Relaxed point defects in ScPdZn (P-62m)

Each is one defect in a periodic cell, named by the atoms that it adds and removes. Nearby atoms may have rearranged, and its site needn't be the most stable one. Unless it was free, the lattice is the bulk crystal's, which may come from another functional.

One Pd vacancy (Pd17Sc18Zn18), relaxed in r2SCAN:
53
Lattice="7.1821 0 -6.9009 -3.591 6.2199 -6.9009 3.591 6.2199 6.9009" pbc="T T T"
Pd 3.591 6.22 -10.389
Zn 4.543 4.57 -8.646
Zn 1.686 6.22 -8.646
Zn 4.543 7.87 -8.646
Sc 5.695 2.575 -6.89
Sc 2.17 3.759 -6.894
Sc -0.618 6.22 -6.89
Pd 3.591 6.22 -6.912
Sc 6.433 6.22 -6.894
Sc 2.17 8.681 -6.894
Sc 5.695 9.865 -6.89
Pd 3.594 2.065 -5.171
Pd -0.008 4.145 -5.171
Pd 7.188 4.14 -5.171
Pd -0.008 8.295 -5.171
Pd 7.188 8.3 -5.171
Pd 3.594 10.375 -5.171
Zn 4.53 4.593 -5.116
Zn 1.713 6.22 -5.116
Zn 4.53 7.847 -5.116
Sc 5.762 2.459 -3.476
Sc -0.751 6.22 -3.476
Sc 5.762 9.98 -3.476
Sc 2.141 3.708 -3.434
Sc 6.492 6.22 -3.434
Sc 2.141 8.732 -3.434
Pd 3.591 6.22 -3.333
Pd 3.57 2.047 -1.734
Pd -0.013 4.115 -1.734
Pd 7.216 4.151 -1.734
Zn 4.588 4.493 -1.713
Zn 1.597 6.22 -1.713
Zn 4.588 7.946 -1.713
Pd -0.013 8.325 -1.734
Pd 7.216 8.288 -1.734
Pd 3.57 10.393 -1.734
Zn 0.882 1.528 -1.57
Zn 9.009 6.22 -1.57
Zn 0.882 10.912 -1.57
Pd 3.591 6.22 -0.06
Sc 2.145 3.716 -0.01
Sc 6.482 6.22 -0.01
Sc 2.145 8.724 -0.01
Zn 0.902 1.563 1.555
Zn 8.968 6.22 1.555
Zn 0.902 10.877 1.555
Zn 4.554 4.552 1.664
Zn 1.665 6.22 1.664
Zn 4.554 7.888 1.664
Sc 2.174 3.765 3.448
Pd 3.591 6.22 3.4
Sc 6.425 6.22 3.448
Sc 2.174 8.674 3.448
